Relaxed structures: amorphous La45Al40.5Si14.5 oxide

A learned potential made each cell by melting and quenching, and set its density. DFT then relaxed only the atoms.

A cell of the glass (Al12La14O49Si5), relaxed in r2SCAN:
80
Lattice="10.521 0 0 0 10.521 0 0 0 10.521" pbc="T T T"
O 0.271 0.589 0.34
O 0.043 5.287 0.294
O 3.575 7.35 0.298
O 5.557 1.916 0.446
La 6.917 3.897 0.388
O 2.496 1.724 0.488
O 8.506 1.906 0.633
O 3.662 4.139 0.571
Al 3.997 2.468 1.075
La 10.217 8.837 1.105
O 5.716 5.833 1.232
O 7.646 9.453 1.335
O 2.348 9.567 1.323
Si 3.042 8.084 1.652
O 1.769 7.277 2.293
O 8.188 4.802 2.358
La 6.894 7.29 2.398
La 0.065 5.355 2.679
O 9.339 7.422 2.671
La 8.01 0.85 2.779
O 3.9 2.03 2.815
O 4.252 8.125 2.752
La 1.614 1.184 2.891
O 6.478 2.992 3.046
O 10.002 10.296 3.047
O 1.271 3.508 3.41
Si 7.54 4.081 3.682
O 6.021 0.346 3.938
Al 5.26 1.967 3.921
O 8.648 3.237 4.497
O 6.816 5.28 4.531
La 3.128 6.942 4.534
La 10.08 8.486 4.721
O 0.889 6.505 4.76
O 7.492 7.977 4.851
O 1.487 9.97 4.891
Al 2.052 3.649 5.006
O 2.22 1.895 5.225
O 3.436 4.725 5.183
O 5.432 2.408 5.616
Al 7.599 6.393 5.676
La 5.941 9.424 5.796
Si 1.691 0.584 6.038
O 9.236 5.937 5.965
O 4.287 7.984 6.21
O 7.977 0.809 6.338
O 0.992 4.223 6.296
Al 0.443 5.928 6.488
O 0.247 1.001 6.746
Al 6.579 1.799 6.803
La 9.335 3.391 6.85
O 2.858 0.108 7.047
La 4.898 4.434 7.109
O 6.653 6.337 7.106
O 9.605 9.036 7.103
O 1.252 7.377 7.214
Al 9.288 0.192 7.324
O 5.625 0.59 7.697
O 7.102 3.205 7.663
Al 3.926 0.995 8.121
O 3.584 2.695 8.183
O 10.378 5.291 8.227
Al 0.27 8.411 8.235
La 3.389 8.066 8.413
O 3.236 5.69 8.839
Al 6.728 6.578 8.829
O 8.828 0.392 9.033
O 6.083 8.185 9.132
O 10.217 2.622 9.151
O 1.362 9.362 9.223
O 5.654 5.259 9.315
La 1.873 3.86 9.381
O 9.968 7.563 9.537
O 3.788 10.423 9.527
Si 9.762 5.941 9.578
O 8.141 5.818 9.672
La 6.365 10.334 10.043
Si 9.629 1.434 10.063
Al 2.148 0.065 10.347
Al 4.334 5.688 10.501

A cell of the glass (Al13La15O50Si4), relaxed in r2SCAN:
82
Lattice="10.608 0 0 0 10.608 0 0 0 10.608" pbc="T T T"
Al 3.26 4.302 0.017
La 9.705 0.425 0.579
O 6.761 4.82 0.603
La 6.359 9.419 0.726
La 2.889 0.988 0.812
O 1.829 3.544 0.788
Al 5.799 6.292 0.892
O 1.981 7.091 0.935
O 4.107 5.424 1.169
La 10.267 7.425 1.237
O 7.032 1.536 1.307
O 10.35 5.052 1.288
O 4.418 7.866 1.304
O 10.071 2.629 1.704
Si 3.298 6.814 1.801
Si 0.6 3.8 1.883
O 4.2 2.366 2.148
O 6.815 7.157 2.095
O 8.628 9.535 2.072
O 1.036 10.493 2.076
La 8.036 4.118 2.448
Al 5.77 1.639 2.523
O 5.182 10.508 2.55
O 1.279 3.911 3.321
O 3.217 6.476 3.353
O 0.337 8.068 3.595
O 6.425 2.789 3.69
Al 0.847 9.812 3.665
O 9.349 5.495 3.836
Al 6.734 7.249 3.828
Al 8.489 9.682 3.794
La 3.674 3.945 3.912
Al 5.518 10.063 4.217
O 7.166 0.034 4.313
O 6.38 5.606 4.277
O 8.257 7.999 4.404
Al 9.76 7.036 4.517
O 9.952 10.314 4.644
O 5.559 8.339 4.728
O 2.178 9.955 4.787
O 4.725 0.507 5.308
La 2.313 7.311 5.327
O 2.616 2.345 5.356
La 0.235 4.084 5.502
Al 3.013 0.676 5.607
O 9.486 2.059 5.691
O 2.451 5.079 5.718
Si 6.354 5.127 5.841
La 6.898 2.019 5.895
O 5.135 4.061 5.991
O 0.027 6.77 6.003
Si 9.744 0.537 6.117
O 7.672 4.402 6.406
Al 5.403 8.056 6.538
O 6.167 6.485 6.742
O 8.366 0.039 6.835
O 3.778 7.775 7.023
O 0.332 0.086 7.091
O 3.069 0.556 7.457
La 3.234 3.538 7.483
O 5.807 9.502 7.506
O 0.943 3.516 7.59
O 5.617 1.658 7.845
La 10.364 8.011 8.144
O 8.104 8.104 8.066
Al 7.512 9.729 8.079
Al 4.701 0.203 8.163
Al 1.566 0.108 8.353
O 1.82 9.024 8.726
La 7.579 5.826 8.768
O 8.36 3.517 9.209
O 2.836 5.304 9.246
O 9.796 6.129 9.333
La 3.48 7.608 9.397
La 10.564 3.906 9.529
O 7.523 10.575 9.614
O 1.146 1.07 9.761
La 6.459 2.448 9.904
O 4.064 2.952 9.898
O 4.455 10.387 9.881
O 5.927 7.149 9.951
O 10.035 8.95 10.284

A cell of the glass (Al13La13O49Si5), relaxed in r2SCAN:
80
Lattice="10.4682 0 0 0 10.4682 0 0 0 10.4682" pbc="T T T"
O 3.27 2.669 0.206
O 2.832 5.538 0.178
O 4.252 8.067 0.469
O 0.356 5.579 0.595
O 5.637 5.577 0.624
O 7.424 9.409 0.729
Al 2.525 1.164 0.793
Al 9.216 4.919 0.841
La 8.975 1.154 1.193
O 6.827 2.038 1.372
O 3.712 0.138 1.594
O 9.422 3.503 1.81
O 1.271 1.627 1.925
La 6.482 7.533 1.891
La 0.096 8.097 1.911
O 8.52 6.075 2.004
Al 3.668 8.902 1.953
La 2.004 4.075 2.148
O 2.12 8.37 2.555
O 9.586 9.96 2.823
O 4.756 8.212 3.143
La 5.57 1.431 3.271
O 3.505 2.896 3.348
Al 9.369 3.262 3.552
Si 8.737 6.092 3.682
O 10.253 6.605 3.846
O 8.478 1.817 3.934
O 2.833 5.405 4.014
O 0.536 3.347 4.095
Al 8.634 0.074 4.172
O 7.56 7.072 4.162
O 7.003 9.945 4.182
La 1.972 1.338 4.271
O 8.553 4.613 4.351
O 4.044 0.319 4.558
O 5.512 3.409 4.733
Al 3.861 4.161 4.849
La 3.094 7.612 4.869
O 1.332 9.722 5.298
O 9.221 10.027 5.763
O 2.666 3.391 5.999
La 0.623 4.855 5.982
O 4.567 5.658 6.04
La 7.093 8.538 5.984
Al 4.607 0.151 6.168
La 7.061 3.372 6.26
Si 0.262 10.123 6.406
O 1.596 6.926 6.512
O 6.166 0.938 6.587
O 4.871 8.9 6.567
O 9.256 3.687 7.109
O 3.317 0.573 7.243
O 0.483 1.058 7.231
O 9.5 6.614 7.465
Si 5.106 5.57 7.564
O 6.785 5.795 7.562
Al 0.532 7.465 7.764
O 0.328 9.21 7.778
O 4.917 4.028 8.105
La 2.701 2.569 8.172
Al 6.6 0.773 8.298
O 7.499 9.697 8.464
O 1.267 4.624 8.637
Al 8.255 6.063 8.551
O 4.477 6.671 8.594
O 7.444 2.281 8.662
Al 9.06 3.062 8.711
La 3.781 9.41 8.881
Al 0.287 0.316 8.968
O 5.172 0.753 9.275
O 1.298 7.26 9.339
O 10.034 1.891 9.569
O 8.591 4.62 9.662
O 8.151 7.407 9.711
O 1.898 0.334 9.768
Si 1.443 5.712 9.808
Si 8.167 9.034 9.814
O 9.669 9.716 10.051
Al 4.318 6.402 10.334
La 5.605 3.169 10.352

A cell of the glass (Al12La14O47Si4), relaxed in r2SCAN:
77
Lattice="10.3909 0 0 0 10.3909 0 0 0 10.3909" pbc="T T T"
O 8.718 4.224 0.02
O 9.823 0.494 0.132
O 5.538 1.925 0.509
La 10.032 6.138 0.623
La 6.316 6.266 0.619
O 1.113 4.105 0.908
La 5.238 9.9 0.984
O 3.676 6.197 1.113
La 7.707 2.281 1.229
O 10.344 8.451 1.717
Al 10.23 10.208 1.689
O 1.495 0.477 1.968
O 6.307 8.008 1.993
O 6.575 4.444 2.43
O 8.465 6.156 2.373
Al 2.886 5.614 2.59
O 9.207 0.721 2.802
La 0.965 2.755 2.831
O 1.204 6.187 2.766
O 9.004 3.532 2.966
O 3.002 3.85 3.04
Si 8.027 4.792 3.122
O 4.107 10.325 3.116
Al 0.534 7.754 3.238
O 6.396 1.773 3.384
Al 2.395 10.211 3.366
O 3.892 5.996 4.042
O 1.811 8.708 3.973
Al 5.355 0.546 4.143
La 5.033 3.659 4.206
La 7.346 7.764 4.172
O 9.681 7.948 4.474
O 1.868 1.013 4.563
O 7.767 5.149 4.71
O 6.601 9.849 4.66
La 8.301 1.175 4.902
O 0.263 2.869 5.23
O 4.613 1.532 5.386
Si 3.989 6.459 5.591
O 5.171 7.543 5.683
Si 1.104 1.618 5.856
O 6.923 3.035 6.211
Al 7.878 4.468 6.343
O 2.549 6.767 6.31
La 0.786 8.487 6.293
O 4.547 5.093 6.413
O 0.12 0.532 6.557
La 1.031 4.743 6.759
Al 3.773 1.404 6.894
O 2.235 2.292 6.851
O 7.288 0.497 7.005
O 7.994 8.318 7.047
O 10.048 6.492 7.131
O 9.224 3.982 7.342
O 7.158 5.676 7.387
La 5.625 9.129 7.355
O 3.344 10.196 7.411
Al 6.732 1.995 7.64
Al 8.462 6.847 7.845
Al 5.462 5.494 7.907
O 5.001 1.979 8.086
O 5.016 7.018 8.677
O 0.933 8.738 8.716
La 8.644 9.874 8.783
O 7.876 2.126 8.983
Al 9.159 3.322 8.97
O 1.769 5.104 9.004
O 0.488 2.825 9.073
O 5.396 4.408 9.28
La 1.76 0.349 9.369
O 6.544 9.589 9.513
O 8.421 7.06 9.589
La 2.88 7.262 9.553
Al 4.731 2.838 9.665
O 2.97 2.764 9.847
Si 1.644 3.705 9.842
O 3.341 9.361 10.313

A cell of the glass (Al12La14O49Si5), relaxed in r2SCAN:
80
Lattice="10.521 0 0 0 10.521 0 0 0 10.521" pbc="T T T"
La 9.264 9.578 0.022
La 5.328 3.517 0.198
O 1.275 4.245 0.232
Al 4.065 0.707 0.312
O 7.081 5.07 0.309
O 8.843 2.246 0.372
O 3.077 2.088 0.661
Al 1.4 2.544 0.665
O 6.887 9.54 0.786
La 6.647 7.06 1.47
Si 8.672 1.803 1.896
O 8.905 7.853 1.872
O 4.648 0.383 1.982
O 2.082 6.868 2.082
Al 6.347 10.518 2.129
O 9.274 0.334 2.2
O 7.033 1.669 2.168
La 10.222 5.898 2.152
O 1.075 2.276 2.316
O 5.168 4.392 2.448
O 1.966 9.518 2.632
O 9.11 2.939 3.018
Si 1.922 8.037 3.237
La 2.831 1.064 3.392
O 8.069 5.607 3.455
O 6.706 9.632 3.595
Al 0.269 2.997 3.681
O 0.939 4.61 3.846
La 6.645 3.331 3.911
La 3.507 5.137 3.937
La 9.07 9.188 3.892
O 0.48 7.662 3.966
O 5.851 6.804 4.064
O 3.058 7.712 4.354
O 4.39 2.831 4.728
Si 7.256 6.253 4.706
O 0.726 1.779 4.838
La 5.251 8.845 5.293
O 3.46 0.038 5.499
O 8.062 7.436 5.501
O 6.879 5.015 5.721
O 8.86 0.268 5.751
Al 10.475 0.854 6.083
O 3.363 5.655 6.199
La 1.45 6.989 6.226
O 0.949 9.885 6.238
O 7.227 2.531 6.343
Si 2.501 10.029 6.722
O 6.05 0.175 6.827
Al 7.667 0.892 6.897
La 4.621 2.102 6.95
O 6.181 7.88 7.199
O 3.043 8.595 7.246
Al 7.282 4.062 7.292
O 9.897 7.044 7.437
Al 8.044 7.385 7.432
O 10.426 1.863 7.518
O 2.584 0.775 7.767
La 4.915 6.086 7.963
O 5.673 3.873 8.115
O 7.535 5.762 8.071
Al 1.416 1.908 8.38
O 2.283 3.419 8.413
O 8.249 0.725 8.583
O 8.533 3.588 8.598
O 1.546 6.037 8.757
O 8.159 8.354 8.95
Al 9.287 2.061 9.128
Al 10.476 6.891 9.082
La 5.978 9.518 9.076
Si 2.158 4.673 9.453
Al 8.253 5.061 9.558
O 5.282 1.371 9.754
O 0.551 1.65 9.893
O 3.641 5.122 9.915
O 0.553 8.276 9.95
O 5.18 7.425 10.102
O 3.622 9.769 10.083
O 9.624 5.874 10.202
La 2.817 7.804 10.482

A cell of the glass (Al13La13O47Si4), relaxed in r2SCAN:
77
Lattice="10.3366 0 0 0 10.3366 0 0 0 10.3366" pbc="T T T"
Si 4.98 5.059 0.011
O 9.681 5.319 0.346
O 6.465 5.724 0.282
O 4.726 3.502 0.414
O 3.644 8.878 0.528
La 2.19 2.058 0.702
Al 4.674 10.269 0.785
O 3.934 5.981 0.85
O 0.565 0.337 1.078
O 7.719 1.538 1.269
La 1.585 6.232 1.303
O 0.174 8.118 1.303
O 6.129 9.419 1.38
La 8.36 6.913 1.454
O 3.991 1.157 1.778
Al 7.34 0.065 2.249
O 1.625 3.195 2.525
La 4.777 7.437 2.532
O 8.573 9.197 2.546
Al 10.336 9.639 2.451
La 5.659 2.824 2.607
La 9.622 2.972 2.699
O 10.188 5.825 3.067
O 2.695 7.326 3.233
O 7.681 4.108 3.279
O 6.901 6.847 3.501
O 10.015 0.892 3.616
O 6.772 0.522 3.834
O 4.754 4.781 3.836
O 0.639 8.976 4.1
O 4.686 1.93 4.442
Al 7.418 5.401 4.405
Si 10.237 5.7 4.675
Al 1.907 7.863 4.69
La 2.587 2.672 4.895
O 10.32 4.099 5.016
La 7.645 8.649 4.992
O 5.276 9.069 5.043
Al 0.152 0.083 5.088
Al 5.463 0.554 5.268
O 8.791 6.198 5.278
Si 4.896 4.985 5.433
O 1.122 6.448 5.452
O 1.543 0.754 5.843
O 6.485 4.944 5.851
O 4.228 6.401 5.878
O 2.823 8.608 6.013
O 4.099 3.911 6.335
O 9.298 9.859 6.28
Al 4.682 8.026 6.386
O 9.241 2.237 6.613
O 6.733 0.588 6.677
O 4.148 0.767 6.661
Al 10.28 3.547 6.732
Al 2.676 10.192 6.845
O 6.552 7.695 6.942
O 1.654 3.537 6.989
Al 8.424 0.859 7.093
La 2.574 5.531 7.698
O 9.767 4.625 8.113
O 4.34 8.239 8.136
La 5.179 2.457 8.167
La 7.379 5.687 8.253
O 2.129 9.952 8.53
O 4.829 5.088 8.706
La 6.507 9.201 8.776
O 8.465 0.529 8.885
O 7.236 3.11 8.959
O 1.796 7.317 9.293
Al 3.046 8.571 9.252
O 8.268 7.762 9.476
O 5.127 0.621 9.571
Si 10.291 4.252 9.641
La 0.017 9.172 9.571
O 1.579 4.314 9.784
Al 8.211 1.997 9.915
O 9.812 2.774 10.174
